Crystal record: Y2Pt6Si (R-3m)

The starting structure is a guess, made by putting other elements into another crystal's structure, and relaxing or resizing it with learned potentials.

The geometry is from r2SCAN (VASP, 450 eV cutoff) under symmetry constraints. Single-point runs followed with the hybrid HSE06 (VASP). Values from PBEsol (GPAW) and the machine-learned potential PET-MAD-S 1.6 follow a separate relaxation.

Computing times, on virtual CPUs of a shared Intel Xeon server
Method | k-points | One run
r2SCAN (VASP) | 7×7×7 | not given
r2SCAN (GPAW) | 7×7×7 | 3.2 min on 8 CPUs
PBEsol (GPAW) | 7×7×7 | 98 s on 6 CPUs
HSE06 (VASP) | 6×6×6 | not given
PET-MAD-S 1.6 | n/a | under 1 s on 1 CPU
One run is the wall time to compute the 9-atom cell from scratch, at fixed geometry with those k-points, plus any analysis of its bands, orbitals and charges, which differs between methods. HSE06 (VASP) takes its exact exchange from every second k-point along each axis.

HSE06 tends to make a metal's bands too wide and its moments too large, so a GGA is often nearer to measurement. The density of states is a broadened average over interpolated bands, and can be 20% or more from the value at the Fermi level itself.

{"space_group": "R-3m (No. 166, hexagonal axes)", "abc_angstrom": [5.621, 5.621, 17.388], "angles": [90, 90, 120], "sites": [["Si", "3a", 0, 0, 0], ["Y", "6c", 0, 0, 0.281], ["Pt", "18h", 0.1677, 0.3355, 0.1007]]}

Method | Formation energy (eV/atom) | Volume per atom (Å³) | Bulk modulus (GPa) | Density of states within 0.4 eV of E_F (states/eV per atom)
r2SCAN | −1.186 | 17.62 | n/a | 0.33
HSE06 | n/a | n/a | n/a | 0.26
PBEsol | −1.081 | 17.27 | n/a | 0.35
PET-MAD-S 1.6 | −1.149 | 17.75 | 158 | n/a

It has no band gap in r2SCAN, and the states at the Fermi level are mainly Pt d and Pt p. It has none in HSE06 either.

At 0 K, PET-MAD-S 1.6 finds it unstable, with imaginary vibration in a supercell of 72 atoms (down to 27i cm⁻¹).